Relaxed surfaces of Zr2I7Rb3 (C2/c)

Miller indices refer to the conventional cell with roughly a = 10.2 Å, b = 10.2 Å, c = 36.9 Å, beta = 96.6°. A slab's termination, or an adsorbate's site, needn't be the most stable one. Unless it was free, the lattice is the bulk crystal's, which may come from another functional.

A (113) slab (84 I, 36 Rb and 24 Zr atoms), relaxed in r2SCAN+rVV10 with the first 58 atoms held:
144
Lattice="7.2415 0 0 -3.0238 44.1049 0 0 0 38.2282" pbc="T T F"
I -0.918 21.754 15.639
I 2.716 0.333 15.706
I 6.335 0.371 15.683
Rb -0.312 35.203 15.991
I 3.309 35.192 15.997
I 0.909 12.976 16.237
Rb 4.53 12.966 16.243
I 4.525 3.731 16.528
I 0.907 3.692 16.551
I 5.135 26.415 16.595
Zr 4.419 23.593 16.876
Rb -0.283 30.134 16.934
I 3.321 30.159 16.955
Rb 4.523 7.898 17.204
I 0.902 7.957 17.206
I 2.721 21.205 17.447
I 1.536 24.915 17.775
Zr 0.904 0.752 18.04
Zr 4.526 0.755 18.038
I -0.309 38.202 18.022
Rb 3.312 38.207 18.058
Rb 0.924 15.998 18.29
I 4.532 15.962 18.27
Zr -0.198 22.543 18.353
I -2.112 41.953 18.373
I 1.496 41.955 18.372
I -0.92 19.731 18.626
I -0.302 33.166 18.985
Rb 3.319 33.155 18.99
Rb 0.899 10.95 19.238
I 4.52 10.939 19.243
I 5.137 24.374 19.602
I 2.722 2.15 19.856
I 6.33 2.152 19.855
Zr 4.416 21.562 19.876
Rb 3.294 28.107 19.938
I -0.314 28.143 19.959
Rb 0.906 5.898 20.17
I 4.526 5.903 20.206
Zr -0.309 43.35 20.19
Zr 3.314 43.353 20.188
I 2.682 19.19 20.453
I 1.496 22.9 20.781
I 3.316 36.148 21.022
Rb -0.305 36.207 21.024
I 0.897 13.946 21.273
Rb 4.501 13.971 21.295
Zr -0.201 20.512 21.352
I -0.918 17.69 21.633
I -0.307 40.374 21.7
I 3.311 40.413 21.677
Rb -0.312 31.139 21.986
I 3.309 31.129 21.991
I 0.909 8.913 22.232
Rb 4.53 8.902 22.237
I -2.117 43.734 22.545
I 1.501 43.772 22.523
I 5.136 22.351 22.589
I -0.284 36.193 7.919
Rb 3.337 36.23 8.017
I -1.005 26.651 9.483
I 2.714 4.286 9.882
Rb -0.291 39.204 9.92
I 3.33 39.268 9.928
I 6.339 5.337 9.997
I 3.348 34.084 10.888
Rb -0.272 34.185 10.918
I 0.88 12.006 11.224
I 2.558 25.26 11.237
Rb 4.5 12.062 11.303
Zr 4.27 27.5 11.284
I 1.789 29.12 11.371
I -0.298 42.152 11.988
Rb 3.323 42.174 12.056
Zr 0.916 4.56 12.162
Zr 4.514 4.567 12.156
Zr -0.196 26.714 12.308
I 0.908 1.705 12.438
I 4.523 1.71 12.436
I -0.933 23.91 12.536
Rb 3.333 37.16 12.929
I -0.287 37.209 12.953
Rb 0.881 15.017 13.241
I 4.502 15.091 13.24
I -1.926 28.611 13.643
I 2.717 6.073 13.837
Zr 4.38 25.737 13.84
I 6.328 6.082 13.885
Rb 3.265 32.137 13.92
I -0.332 32.227 13.962
I 4.497 9.924 14.178
Rb 0.876 9.968 14.193
Zr 2.715 3.118 14.276
Zr 6.336 3.15 14.258
I 2.691 23.314 14.416
I 1.554 27.062 14.698
Rb -0.296 40.229 15.006
I 3.324 40.167 15.011
I 0.872 18.012 15.264
Rb 4.475 18.034 15.335
Zr -0.198 24.616 15.288
Zr 4.415 19.489 22.94
Rb -0.257 26.071 22.893
I 3.346 26.093 22.964
I 0.894 3.938 23.217
Rb 4.514 3.876 23.222
I 2.664 17.043 23.53
I 1.527 20.791 23.813
Rb 3.341 34.136 24.036
Zr -2.118 40.955 23.97
Zr 1.502 40.987 23.952
I -0.279 34.181 24.051
I 4.55 11.878 24.266
Rb 0.953 11.968 24.309
I -2.111 38.023 24.343
Zr -0.162 18.368 24.388
I 1.501 38.032 24.392
I 6.144 15.494 24.585
I -0.284 29.014 24.989
Rb 3.337 29.088 24.987
Rb 0.884 6.944 25.299
I 4.505 6.896 25.275
I 5.15 20.195 25.692
I -0.305 42.395 25.793
I 3.309 42.4 25.79
Zr 4.413 17.391 25.92
Zr -0.296 39.538 26.073
Zr 3.302 39.545 26.066
Rb 0.895 1.931 26.173
I 4.515 1.953 26.241
I 2.429 14.985 26.857
Zr -0.052 16.605 26.944
Rb -0.283 32.043 26.925
I 1.66 18.845 26.991
I 3.338 32.098 27.004
Rb 4.49 9.919 27.31
I 0.87 10.02 27.34
I -2.122 38.768 28.231
I 0.888 4.837 28.3
Rb 4.508 4.901 28.308
I 1.504 39.819 28.346
I 5.223 17.454 28.745
Rb 0.881 7.875 30.211
I 4.501 7.912 30.309

A (22-3) slab (112 I, 48 Rb and 32 Zr atoms), relaxed in r2SCAN+rVV10 with the first 112 atoms held:
192
Lattice="7.2415 0 0 1.1965 74.6797 0 0 0 33.6619" pbc="T T F"
I 2.682 17.278 12.744
Zr 2.715 0.255 12.81
Zr 6.337 0.256 12.807
I 6.941 54.599 12.75
Rb 3.295 24.592 13.027
I 6.928 24.632 13.015
Rb 3.937 61.923 13.025
I 7.541 61.956 13.022
Rb 0.924 13.508 13.555
I 4.533 13.468 13.567
I 5.116 50.823 13.56
Rb 1.479 50.857 13.556
I 1.537 20.822 13.838
Zr 1.504 37.845 13.772
Zr 5.123 37.844 13.775
I 5.716 58.18 13.831
I 3.307 40.124 14.019
I 6.941 40.122 14.021
I 4.525 2.232 14.118
I 0.907 2.222 14.161
Zr 4.42 19.259 14.171
Zr 1.394 56.601 14.172
I 0.909 9.936 14.318
Rb 4.53 9.932 14.329
I 1.498 47.278 14.328
Rb 5.118 47.281 14.317
I 6.325 17.093 14.644
I 3.3 54.432 14.631
I 3.317 32.456 15.048
Rb 6.938 32.498 15.007
I 3.912 69.809 15.03
Rb 0.906 6.361 15.071
I 4.527 6.391 15.092
Rb 1.501 43.702 15.115
I 5.121 43.744 15.074
Rb 7.532 69.839 15.051
I 5.138 21.768 15.491
I 2.114 59.107 15.478
Rb 3.32 28.919 15.805
I 6.941 28.922 15.794
Rb 3.908 66.268 15.792
I 7.529 66.264 15.804
Zr 7.044 19.599 15.95
Zr 4.019 56.941 15.951
I 3.913 73.968 16.004
I 7.532 73.978 15.961
I 1.498 36.078 16.101
I 5.131 36.076 16.103
I 2.722 18.02 16.29
Zr 3.315 38.356 16.347
Zr 6.934 38.355 16.35
I 6.902 55.378 16.284
Rb 6.96 25.344 16.566
I 3.322 25.377 16.562
I 3.906 62.732 16.555
Rb 7.514 62.692 16.567
I 0.897 14.244 17.1
Rb 4.501 14.277 17.096
I 1.51 51.568 17.107
Rb 5.143 51.608 17.095
Zr 0.904 1.264 17.315
Zr 4.527 1.265 17.312
I 1.497 21.601 17.371
I 5.756 58.922 17.378
I 2.722 3.543 17.561
I 6.33 3.544 17.559
Zr 4.417 20.021 17.712
I 1.503 40.332 17.658
I 5.126 40.322 17.701
Zr 1.397 57.359 17.711
Rb 0.899 10.702 17.857
I 4.52 10.698 17.868
Rb 1.508 48.032 17.869
I 5.129 48.036 17.858
I 6.323 17.852 18.171
I 3.302 55.193 18.184
Rb 3.915 70.598 18.547
I 0.903 7.164 18.614
I 6.934 33.229 18.57
Rb 3.313 33.259 18.591
I 1.504 44.491 18.632
Rb 5.125 44.461 18.611
I 7.536 70.556 18.588
Rb 4.523 7.122 18.655
I 5.136 22.527 19.018
I 2.116 59.868 19.031
I 3.31 29.685 19.344
Rb 6.931 29.688 19.333
I 3.918 67.022 19.334
Rb 7.539 67.019 19.345
Zr 7.041 20.361 19.491
I 3.313 37.399 19.501
I 6.936 37.388 19.544
Zr 4.022 57.699 19.49
I 2.109 74.176 19.643
I 5.717 74.178 19.641
I 2.683 18.798 19.824
I 6.942 56.12 19.831
Zr 2.715 1.776 19.89
Zr 6.338 1.776 19.887
Rb 3.295 26.113 20.107
I 6.928 26.152 20.095
Rb 3.937 63.444 20.106
I 7.541 63.477 20.102
Rb 0.924 15.028 20.635
I 4.533 14.989 20.647
I 5.117 52.344 20.64
Rb 1.479 52.377 20.636
I 1.537 22.343 20.918
Zr 1.504 39.365 20.852
Zr 5.124 39.364 20.855
I 5.716 59.701 20.911
I 3.855 68.257 7.901
Rb 7.476 68.236 7.994
I 7.533 73.296 8.321
Rb 3.837 64.726 8.693
I 7.457 64.674 8.662
I 3.91 72.488 9.026
Rb 7.398 61.125 9.526
I 3.799 61.201 9.456
I 1.024 12.797 10.023
I 1.789 19.79 9.999
I 6.074 57.163 9.988
Rb 4.642 12.71 10.093
Zr 2.118 74.391 10.34
Zr 5.706 74.389 10.339
I 2.717 1.979 10.402
I 6.33 2.014 10.448
I 6.276 16.656 10.581
I 3.298 53.971 10.611
I 4.606 9.153 10.733
Rb 0.985 9.225 10.766
Zr 4.37 18.665 11.019
Zr 1.383 55.984 11.012
Rb 3.895 69.093 11.407
I 0.982 5.671 11.506
I 6.932 31.706 11.482
I 7.516 69.1 11.468
Rb 4.602 5.631 11.613
Rb 3.312 31.68 11.556
I 3.315 36.878 11.678
I 5.341 21.133 11.89
I 2.298 58.453 11.924
I 3.308 28.123 12.218
Rb 6.929 28.169 12.246
I 3.901 65.511 12.239
Rb 7.522 65.514 12.219
Zr 7.06 18.847 12.406
I 6.932 35.972 12.446
Zr 4.035 56.185 12.415
I 2.11 72.648 12.632
I 5.714 72.649 12.633
I 3.306 41.652 21.03
I 6.943 41.651 21.029
I 4.529 3.648 21.216
Zr 1.381 58.116 21.247
Zr 4.401 20.773 21.256
I 0.911 11.498 21.444
Rb 4.532 11.451 21.416
I 1.515 48.789 21.423
Rb 5.136 48.787 21.443
I 3.118 55.847 21.738
I 6.12 18.487 21.772
I 0.904 2.742 21.984
Rb 6.859 33.989 22.049
Rb 0.908 7.941 22.106
I 4.529 7.914 22.18
I 3.237 33.95 22.156
I 5.142 45.2 22.193
Rb 1.521 45.207 22.255
Zr 7.091 20.955 22.643
Zr 4.033 58.317 22.65
Rb 3.234 30.396 22.896
I 6.855 30.467 22.928
I 5.185 22.964 23.081
I 2.118 60.329 23.051
I 5.131 37.606 23.214
I 1.503 37.641 23.259
Zr 3.298 39.909 23.322
Zr 6.952 39.912 23.323
I 3.195 26.823 23.639
Rb 6.819 26.91 23.569
I 2.43 19.83 23.663
I 6.583 57.137 23.674
Rb 5.259 53.175 24.136
I 1.617 53.099 24.206
I 1.506 41.812 24.636
Rb 1.579 49.574 24.969
I 5.2 49.626 25
I 5.124 41.004 25.34
Rb 5.182 46.064 25.668
I 1.561 46.043 25.761

A (223) slab (112 I, 48 Rb and 32 Zr atoms), relaxed in r2SCAN+rVV10 with the first 112 atoms held:
192
Lattice="7.2415 0 0 1.1948 78.118 0 0 0 33.4296" pbc="T T F"
Rb 6.958 28.822 12.733
I 3.321 28.852 12.748
Rb 7.512 67.888 12.739
I 3.904 67.928 12.75
Zr 3.314 42.436 12.857
Zr 6.933 42.434 12.859
I 5.135 25.125 13.259
I 2.114 64.178 13.271
I 6.324 20.369 13.402
I 3.298 59.434 13.39
Zr 0.904 3.059 13.804
Zr 4.526 3.061 13.802
I 0.897 16.642 13.913
Rb 4.501 16.672 13.928
I 1.509 55.685 13.911
Rb 5.142 55.725 13.922
Rb 3.319 32.236 14.039
I 6.94 32.246 14.031
Rb 3.906 71.31 14.033
I 7.527 71.301 14.041
Zr 4.419 22.444 14.183
Zr 1.392 61.504 14.185
Rb 0.905 8.557 14.692
I 4.526 8.57 14.726
Rb 1.499 47.592 14.73
I 5.12 47.65 14.719
I 0.912 0.309 14.797
I 4.52 0.312 14.796
I 1.536 23.937 14.753
I 5.714 63.015 14.758
I 3.311 39.917 14.983
I 6.934 39.885 15.013
I 1.501 43.381 15.032
I 5.125 43.349 15.062
I 2.721 4.837 15.25
I 6.329 4.839 15.248
I 2.721 20.251 15.288
I 3.316 35.617 15.327
Rb 6.937 35.674 15.315
I 6.9 59.329 15.292
I 3.91 74.696 15.319
Rb 7.53 74.71 15.353
Zr 7.043 21.762 15.861
Zr 4.017 60.822 15.863
I 0.909 11.966 16.005
Rb 4.53 11.956 16.012
I 1.496 51.021 16.014
Rb 5.117 51.03 16.007
Rb 3.294 27.542 16.123
I 6.927 27.582 16.135
Rb 3.935 66.594 16.117
I 7.539 66.624 16.132
Zr 2.715 2.088 16.243
Zr 6.337 2.09 16.241
I 2.112 62.897 16.644
I 5.137 23.832 16.655
I 6.322 19.088 16.775
I 3.3 58.141 16.786
Zr 1.503 40.833 17.186
Zr 5.122 40.83 17.189
I 4.532 15.339 17.295
Rb 0.924 15.379 17.306
Rb 1.477 54.444 17.313
I 5.115 54.414 17.298
I 3.309 30.955 17.425
Rb 6.93 30.964 17.417
I 3.916 70.017 17.415
Rb 7.537 70.008 17.423
Zr 4.416 21.158 17.569
Zr 1.395 60.216 17.567
Rb 4.523 7.246 18.114
I 0.902 7.304 18.103
I 1.496 22.669 18.142
I 1.503 46.342 18.111
Rb 5.124 46.328 18.077
I 5.754 61.709 18.137
I 1.496 38.083 18.18
I 5.13 38.081 18.181
I 0.907 3.003 18.447
I 4.525 3.035 18.416
I 3.911 77.657 18.398
I 7.53 77.689 18.367
I 3.306 42.611 18.633
I 6.94 42.609 18.634
I 2.682 18.983 18.676
Rb 3.312 34.364 18.737
I 6.933 34.35 18.703
I 6.94 58.023 18.672
Rb 3.913 73.446 18.699
I 7.534 73.389 18.711
Zr 7.041 20.476 19.247
Zr 4.02 59.534 19.245
Rb 0.899 10.684 19.391
I 4.52 10.675 19.398
Rb 1.506 49.728 19.396
I 5.127 49.737 19.389
Rb 6.959 26.248 19.501
I 3.321 26.278 19.516
Rb 7.512 65.314 19.507
I 3.904 65.354 19.519
Zr 3.314 39.862 19.625
Zr 6.933 39.859 19.627
I 5.136 22.551 20.028
I 2.114 61.604 20.039
I 6.324 17.795 20.17
I 3.299 56.86 20.159
Zr 0.904 0.484 20.573
Zr 4.526 0.487 20.571
I 0.897 14.068 20.682
Rb 4.501 14.098 20.697
I 1.509 53.111 20.679
Rb 5.142 53.15 20.691
I 5.089 50.194 7.95
Rb 1.468 50.281 7.998
I 3.316 43.752 8.24
I 2.437 23.351 8.276
I 6.932 42.622 8.344
Rb 5.088 53.595 9.203
I 1.467 53.676 9.18
I 5.202 26.242 9.386
I 7.053 30.124 9.358
Rb 3.424 30.185 9.431
Zr 7.153 24.234 9.556
I 3.226 61.145 9.758
I 6.101 21.639 9.898
Zr 1.493 43.383 10.507
Zr 5.132 43.376 10.515
I 5.073 56.963 10.498
Rb 6.994 33.52 10.634
I 3.373 33.581 10.618
Rb 1.461 57.018 10.561
Zr 4.381 23.801 10.789
I 5.977 64.118 10.924
Zr 1.256 62.538 11.188
I 0.908 9.854 11.344
I 1.464 48.917 11.308
Rb 5.084 48.956 11.328
Rb 4.529 9.936 11.409
I 1.6 25.504 11.414
I 1.497 40.641 11.414
I 5.13 40.635 11.419
I 6.339 3.518 11.54
I 2.715 2.281 11.655
I 2.619 21.61 11.797
I 6.935 45.205 11.839
I 6.809 60.384 11.792
I 6.963 36.9 11.918
I 3.303 45.211 11.916
Rb 3.342 36.921 12.004
Zr 7.062 23.049 12.423
Zr 3.987 62.09 12.458
Rb 0.901 13.259 12.62
I 4.522 13.323 12.589
Rb 1.487 52.319 12.596
I 5.108 52.342 12.606
Zr 4.445 19.897 20.61
I 6.94 29.599 20.838
Rb 3.319 29.66 20.809
Rb 3.899 68.72 20.833
I 7.519 68.697 20.823
Zr 1.426 58.948 20.972
Rb 0.902 5.965 21.411
I 4.522 6.004 21.505
I 5.711 75.832 21.512
I 5.844 60.655 21.637
I 2.101 75.829 21.591
I 1.784 20.849 21.793
I 1.503 40.64 21.774
I 5.121 39.398 21.889
I 2.717 2.279 22.015
I 6.334 2.283 22.011
Rb 6.931 32.984 22.02
I 3.311 33.066 22.086
I 3.884 72.122 22.122
Rb 7.504 72.083 22.101
Zr 4.156 58.501 22.242
I 6.677 56.92 22.506
I 0.897 9.295 22.799
Rb 4.518 9.381 22.787
Rb 3.944 64.021 22.868
I 7.574 64.076 22.932
Zr 3.894 77.656 22.923
Zr 7.545 77.661 22.915
I 2.186 59.894 23.671
Rb 0.892 12.677 23.978
I 4.513 12.782 24.056
Rb 7.547 67.444 24.225
I 3.926 67.363 24.25
I 0.903 0.306 25.088
I 5.724 77.292 25.186
Rb 3.914 70.757 25.431
I 7.534 70.846 25.48

A (112) slab (56 I, 24 Rb and 16 Zr atoms), relaxed in r2SCAN+rVV10 with the first 54 atoms held:
96
Lattice="7.2415 0 0 -3.0235 40.4878 0 0 0 32.5351" pbc="T T F"
I 1.536 24.442 12.915
I -0.302 32.781 12.89
Rb 3.319 32.772 12.897
I 2.721 20.724 13.139
I 0.909 12.407 13.161
Rb 4.53 12.398 13.168
Zr -0.198 22.182 13.837
I -0.92 19.441 14.524
I 3.316 36.033 14.463
Rb -0.305 36.091 14.456
I -0.307 40.312 14.507
I 3.311 40.347 14.48
Rb 3.294 27.919 14.582
I -0.314 27.958 14.596
Rb 0.924 15.7 14.744
I 4.532 15.661 14.729
I 0.907 3.272 14.846
I 4.525 3.307 14.818
I 5.137 24.178 14.801
Rb 4.523 7.528 14.869
I 0.902 7.586 14.863
Zr 4.416 21.437 15.489
I 1.496 22.895 16.186
Rb -0.312 31.221 16.157
I 3.309 31.212 16.164
Rb 0.899 10.847 16.429
I 4.52 10.837 16.435
I 2.682 19.177 16.41
Zr 0.904 0.584 16.754
Zr 4.526 0.587 16.752
Zr -0.201 20.617 17.104
I -2.112 38.25 17.513
I 1.496 38.252 17.512
I -0.308 34.488 17.722
I -0.918 17.868 17.8
Rb -0.283 26.348 17.839
Rb 3.312 34.499 17.757
I 3.321 26.376 17.857
I 0.897 14.112 17.998
Rb 4.501 14.14 18.016
Rb 0.906 5.989 18.098
I 4.526 6 18.133
I 5.136 22.62 18.055
I 2.722 2.236 18.343
I 6.33 2.238 18.342
Zr 4.419 19.871 18.751
Zr -0.308 39.901 19.103
Zr 3.314 39.903 19.101
I 1.536 21.311 19.445
Rb 3.319 29.641 19.426
I -0.302 29.65 19.42
I 0.909 9.276 19.691
Rb 4.53 9.267 19.698
I 2.722 17.593 19.669
I -0.279 31.014 8.04
I 6.339 3.921 8.119
Rb 3.342 31.088 8.139
I 2.714 2.876 8.161
I 0.912 10.758 8.361
Rb 4.532 10.817 8.426
Rb -0.293 34.284 9.581
I 3.327 34.365 9.584
Rb 0.927 14.031 9.919
I 4.548 14.097 9.899
Zr 0.916 3.481 10.377
Zr 4.514 3.487 10.369
I -0.94 21.508 11.049
I 0.908 0.698 11.072
I 4.523 0.703 11.067
I -0.3 37.504 11.172
Rb 3.32 37.566 11.231
I 3.355 29.418 11.304
Rb -0.265 29.5 11.32
I 0.952 17.313 11.474
Rb 4.569 17.317 11.534
Rb 0.887 9.136 11.579
I 4.507 9.09 11.568
I 2.717 5.226 11.807
I 6.329 5.241 11.855
Zr 4.353 22.87 12.536
Zr 2.716 2.368 12.681
Zr 6.335 2.397 12.659
Zr -0.142 18.975 20.392
Rb -0.311 32.888 20.927
I -1.089 16.153 21.019
I 3.311 32.938 20.993
Rb 0.986 12.568 21.241
I 4.527 0.006 21.308
I 4.586 12.489 21.267
I -2.121 39.256 21.319
I 5.16 20.965 21.393
Zr 4.427 18.234 22.033
I 1.697 19.847 22.887
Zr -0.017 17.625 23.157
I 2.454 15.996 23.267
I 5.243 18.705 24.815

A (221) slab (112 I, 48 Rb and 32 Zr atoms), relaxed in r2SCAN+rVV10 with the first 64 atoms held:
192
Lattice="7.2415 0 0 1.1954 74.2144 0 0 0 29.9789" pbc="T T F"
Zr 2.715 1.041 12.716
Zr 6.337 1.042 12.713
I 5.136 21.851 12.705
I 2.114 58.954 12.717
I 3.316 32.544 12.824
Rb 6.937 32.598 12.802
I 3.91 69.67 12.812
Rb 7.531 69.689 12.843
I 0.902 6.508 13.593
Rb 4.523 6.454 13.615
I 1.503 43.597 13.604
Rb 5.124 43.577 13.573
I 6.324 17.201 13.712
Zr 1.503 38.011 13.701
Zr 5.122 38.009 13.703
I 3.299 54.312 13.7
Zr 4.419 19.383 14.101
Zr 1.393 56.492 14.103
Rb 0.899 10.067 14.243
I 5.127 47.168 14.242
I 4.52 10.059 14.252
Rb 1.507 47.161 14.251
I 1.536 20.956 14.39
I 5.715 58.082 14.391
I 0.907 2.343 14.716
I 4.525 2.369 14.68
I 3.306 40.024 14.798
I 6.94 40.022 14.8
I 0.897 13.63 14.895
Rb 4.501 13.662 14.904
I 1.509 50.72 14.895
Rb 5.142 50.762 14.899
Rb 3.294 24.749 15.08
I 6.927 24.791 15.083
Rb 3.936 61.849 15.075
I 7.54 61.881 15.084
I 1.497 35.489 15.179
I 5.13 35.487 15.181
I 3.912 73.142 15.299
I 7.53 73.168 15.263
I 2.722 17.429 15.588
I 6.9 54.555 15.589
I 3.309 28.343 15.737
Rb 6.93 28.35 15.728
Rb 7.538 65.444 15.736
I 3.917 65.452 15.727
Zr 7.044 19.019 15.876
Zr 4.018 56.127 15.877
I 5.138 21.199 16.279
Zr 3.314 37.501 16.276
Zr 6.933 37.499 16.278
I 2.113 58.31 16.267
Rb 3.313 31.934 16.405
I 6.933 31.914 16.374
I 7.535 69.003 16.386
Rb 3.914 69.057 16.364
Rb 0.906 5.822 17.136
I 4.526 5.841 17.167
Rb 1.5 42.913 17.177
I 5.121 42.967 17.155
Zr 0.904 0.254 17.266
Zr 4.526 0.256 17.263
I 6.322 16.557 17.262
I 3.301 53.66 17.274
I 6.341 1.341 7.933
I 7.059 26.151 7.946
Rb 3.433 26.266 8.015
I 7.432 63.149 7.973
Rb 3.815 63.231 8.032
I 2.447 19.192 8.127
I 6.73 56.299 8.11
I 2.715 0.213 8.28
I 3.856 66.805 8.531
I 3.365 29.817 8.565
Rb 6.987 29.756 8.594
I 2.292 59.348 8.644
Rb 7.477 66.761 8.582
I 5.218 22.247 8.705
I 5.121 37.983 8.941
I 1.507 37.662 8.972
Zr 7.168 20.296 9.222
Zr 4.234 57.412 9.236
I 7.509 70.33 9.25
Rb 3.887 70.375 9.235
I 6.922 33.32 9.263
Rb 3.301 33.399 9.281
I 4.496 7.171 10.024
I 6.1 17.816 10.019
I 5.072 44.724 9.993
I 3.111 54.946 10.005
Rb 0.875 7.271 10.096
Rb 1.453 44.784 10.108
Zr 0.916 1.478 10.229
Zr 4.515 1.484 10.22
I 1.501 41.17 10.37
Zr 4.377 20.1 10.527
Zr 1.396 57.237 10.497
I 0.906 10.806 10.64
Rb 4.527 10.733 10.692
Rb 5.067 48.139 10.734
I 1.447 48.233 10.729
I 1.602 21.899 10.821
I 5.934 59.023 10.801
Zr 3.237 38.921 10.974
Zr 7.007 38.917 10.959
I 2.717 3.547 11.143
I 6.328 3.565 11.225
I 5.127 41.078 11.242
I 4.555 14.268 11.337
Rb 0.949 14.351 11.37
I 5.044 51.6 11.374
Rb 7.016 25.423 11.48
I 3.406 25.451 11.507
Rb 1.39 51.679 11.452
I 3.849 62.562 11.539
Rb 7.481 62.566 11.516
I 2.109 73.206 11.68
I 5.713 73.211 11.674
I 2.597 18.131 11.902
I 6.87 55.277 11.895
I 3.319 36.316 12.046
I 6.927 36.308 12.049
Rb 3.35 29.015 12.145
I 6.971 29.006 12.145
Rb 3.883 66.13 12.131
Zr 7.051 19.661 12.242
Zr 4.044 56.771 12.239
I 7.504 66.128 12.161
Zr 4.393 18.74 17.739
Zr 1.385 55.85 17.737
I 0.933 9.383 17.818
Rb 4.553 9.381 17.848
I 1.465 46.505 17.834
Rb 5.087 46.496 17.834
I 1.51 39.203 17.93
I 5.118 39.195 17.933
I 1.566 20.233 18.084
I 5.84 57.38 18.077
I 2.723 2.3 18.304
I 6.328 2.304 18.299
I 4.587 12.948 18.44
Rb 0.955 12.945 18.463
Rb 7.047 23.832 18.527
Rb 1.42 50.088 18.499
I 5.03 50.059 18.472
I 3.392 23.911 18.604
I 3.882 61.243 18.642
Rb 7.487 61.16 18.609
I 3.309 34.433 18.737
I 2.109 71.946 18.753
I 5.719 71.964 18.836
Zr 1.429 36.594 19.02
Zr 5.199 36.59 19.004
I 2.502 16.488 19.178
I 6.99 27.278 19.25
Rb 3.369 27.372 19.245
I 6.834 53.612 19.157
I 7.53 64.705 19.339
Rb 3.91 64.778 19.287
Zr 7.041 18.274 19.482
Zr 4.059 55.41 19.452
I 6.936 34.341 19.609
Zr 7.521 74.033 19.75
Zr 3.921 74.027 19.759
Rb 6.984 30.727 19.871
Rb 7.562 68.24 19.883
I 5.326 20.565 19.974
I 3.364 30.787 19.986
I 2.336 57.695 19.96
I 3.941 68.339 19.955
Rb 4.549 5.136 20.744
I 0.928 5.181 20.729
Zr 4.203 18.099 20.743
Rb 5.135 42.112 20.698
I 1.514 42.191 20.716
Zr 1.269 55.215 20.757
I 3.315 37.528 21.038
I 6.929 37.849 21.007
I 6.145 16.163 21.335
I 3.219 53.264 21.274
Rb 0.96 8.75 21.396
I 4.58 8.706 21.448
I 5.072 45.694 21.414
Rb 1.45 45.755 21.385
I 4.526 1.084 21.699
Rb 4.622 12.28 21.947
I 1.707 19.212 21.869
I 5.99 56.319 21.852
I 1.005 12.362 22.006
Rb 5.004 49.245 21.964
I 1.377 49.359 22.032
I 2.096 74.17 22.045
